Relaxed crystal structures

ZrNiAg2 (P4/nmm), relaxed in r2SCAN:
{"group": "P4/nmm", "origin": 2, "cell": {"a": 4.251, "c": 7.34}, "sites": [["Zr", "2c", 0.25, 0.25, 0.2079], ["Ni", "2a", 0.75, 0.25, 0], ["Ag", "2b", 0.75, 0.25, 0.5], ["Ag", "2c", 0.25, 0.25, 0.7689]]}

ZrNiAg2 (Cmcm), relaxed in r2SCAN:
{"group": "Cmcm", "cell": {"a": 3.171, "b": 21.821, "c": 3.922}, "sites": [["Zr", "4c", 0, 0.0683, 0.25], ["Ni", "4c", 0, 0.4662, 0.25], ["Ag", "4c", 0, 0.3471, 0.25], ["Ag", "4c", 0, 0.2161, 0.25]]}

ZrNiAg2 (Pmmn), relaxed in r2SCAN:
{"group": "Pmmn", "origin": 2, "cell": {"a": 3.156, "b": 3.978, "c": 21.718}, "sites": [["Zr", "2b", 0.25, 0.75, 0.0526], ["Ni", "2b", 0.75, 0.25, 0.0797], ["Ni", "2a", 0.75, 0.75, 0.1521], ["Zr", "2a", 0.25, 0.25, 0.1862], ["Ag", "2a", 0.75, 0.75, 0.2713], ["Ag", "2a", 0.25, 0.25, 0.3346], ["Ag", "2a", 0.75, 0.75, 0.4014], ["Ag", "2a", 0.25, 0.25, 0.4673]]}

ZrNiAg2 (Pmmm), relaxed in r2SCAN:
{"group": "Pmmm", "cell": {"a": 3.137, "b": 3.965, "c": 21.922}, "sites": [["Ag", "1a", 0, 0, 0], ["Zr", "2t", 0.5, 0.5, 0.0861], ["Ni", "2q", 0, 0, 0.1194], ["Ni", "2r", 0, 0.5, 0.1868], ["Zr", "2s", 0.5, 0, 0.2205], ["Ag", "2r", 0, 0.5, 0.3055], ["Ag", "2s", 0.5, 0, 0.3682], ["Ag", "2r", 0, 0.5, 0.435], ["Ag", "1d", 0.5, 0, 0.5]]}

ZrNiAg2 (Pmmn), relaxed in r2SCAN:
{"group": "Pmmn", "origin": 2, "cell": {"a": 3.162, "b": 3.924, "c": 21.85}, "sites": [["Ag", "2b", 0.75, 0.25, 0.0307], ["Zr", "2b", 0.25, 0.75, 0.1147], ["Ni", "2b", 0.75, 0.25, 0.1506], ["Ni", "2a", 0.75, 0.75, 0.218], ["Zr", "2a", 0.25, 0.25, 0.2522], ["Ag", "2a", 0.75, 0.75, 0.337], ["Ag", "2a", 0.25, 0.25, 0.4007], ["Ag", "2a", 0.75, 0.75, 0.4672]]}

ZrNiAg2 (P21/m), relaxed in r2SCAN:
{"group": "P2_1/m", "cell": {"a": 6.48, "b": 4.035, "c": 52.298, "beta": 90.08}, "sites": [["Ni", "2e", 0.2504, 0.75, 0.0159], ["Ni", "2e", 0.7504, 0.75, 0.0159], ["Zr", "2e", 0.0006, 0.25, 0.0266], ["Zr", "2e", 0.5006, 0.25, 0.0266], ["Zr", "2e", 0.2524, 0.75, 0.0697], ["Zr", "2e", 0.7524, 0.75, 0.0697], ["Ni", "2e", 0.0024, 0.25, 0.0803], ["Ni", "2e", 0.5027, 0.25, 0.0803], ["Ni", "2e", 0.0028, 0.75, 0.1122], ["Ni", "2e", 0.5038, 0.75, 0.1121], ["Zr", "2e", 0.2539, 0.25, 0.1229], ["Zr", "2e", 0.7532, 0.25, 0.123], ["Zr", "2e", 0.0053, 0.75, 0.1659], ["Zr", "2e", 0.5065, 0.75, 0.1661], ["Ni", "2e", 0.2575, 0.25, 0.1765], ["Ni", "2e", 0.7546, 0.25, 0.177], ["Ni", "2e", 0.2583, 0.75, 0.2061], ["Ni", "2e", 0.7548, 0.75, 0.2072], ["Zr", "2e", 0.0071, 0.25, 0.2188], ["Zr", "2e", 0.5068, 0.25, 0.2205], ["Ag", "2e", 0.276, 0.75, 0.2551], ["Ag", "2e", 0.008, 0.25, 0.2734], ["Ag", "2e", 0.7274, 0.75, 0.2581], ["Ag", "2e", 0.4684, 0.25, 0.2869], ["Ag", "2e", 0.1392, 0.75, 0.3064], ["Ag", "2e", 0.8283, 0.25, 0.3196], ["Ag", "2e", 0.5393, 0.75, 0.3279], ["Ag", "2e", 0.2459, 0.25, 0.3419], ["Ag", "2e", 0.9406, 0.75, 0.3556], ["Ag", "2e", 0.6379, 0.25, 0.368], ["Ag", "2e", 0.3427, 0.75, 0.3801], ["Ag", "2e", 0.0439, 0.25, 0.3928], ["Ag", "2e", 0.7441, 0.75, 0.4055], ["Ag", "2e", 0.4445, 0.25, 0.4181], ["Ag", "2e", 0.1454, 0.75, 0.4306], ["Ag", "2e", 0.8463, 0.25, 0.4434], ["Ag", "2e", 0.5473, 0.75, 0.4559], ["Ag", "2e", 0.2483, 0.25, 0.4684], ["Ag", "2e", 0.9489, 0.75, 0.4811], ["Ag", "2e", 0.6497, 0.25, 0.4937]]}

ZrNiAg2 (Cmcm), relaxed in r2SCAN:
{"group": "Cmcm", "cell": {"a": 3.7, "b": 9.246, "c": 7.914}, "sites": [["Zr", "4c", 0, 0.439, 0.25], ["Ni", "4c", 0, 0.7489, 0.25], ["Ag", "8f", 0, 0.1403, 0.0561]]}

ZrNiAg2 (Pmma), relaxed in r2SCAN:
{"group": "Pmma", "cell": {"a": 4.481, "b": 3.191, "c": 9.427}, "sites": [["Zr", "2e", 0.25, 0, 0.131], ["Ni", "2f", 0.75, 0.5, 0.0805], ["Ag", "2e", 0.75, 0, 0.3304], ["Ag", "2f", 0.25, 0.5, 0.4072]]}

ZrNiAg2 (Cmcm), relaxed in r2SCAN:
{"group": "Cmcm", "cell": {"a": 3.043, "b": 20.26, "c": 4.417}, "sites": [["Zr", "4c", 0, 0.0646, 0.25], ["Ni", "4c", 0, 0.4621, 0.25], ["Ag", "4c", 0, 0.8449, 0.25], ["Ag", "4c", 0, 0.7066, 0.25]]}

ZrNiAg2 (P-1), relaxed in r2SCAN:
{"group": "P-1", "cell": {"a": 5.038, "b": 5.038, "c": 11.023, "alpha": 95.3, "beta": 95.02, "gamma": 101.63}, "sites": [["Zr", "2i", 0.145, 0.4213, 0.1335], ["Zr", "2i", 0.3247, 0.1065, 0.8602], ["Ni", "2i", 0.1639, 0.9147, 0.0672], ["Ni", "2i", 0.382, 0.6305, 0.9324], ["Ag", "2i", 0.2091, 0.9639, 0.3055], ["Ag", "2i", 0.2325, 0.4956, 0.4315], ["Ag", "2i", 0.2658, 0.0303, 0.5672], ["Ag", "2i", 0.3037, 0.5631, 0.694]]}
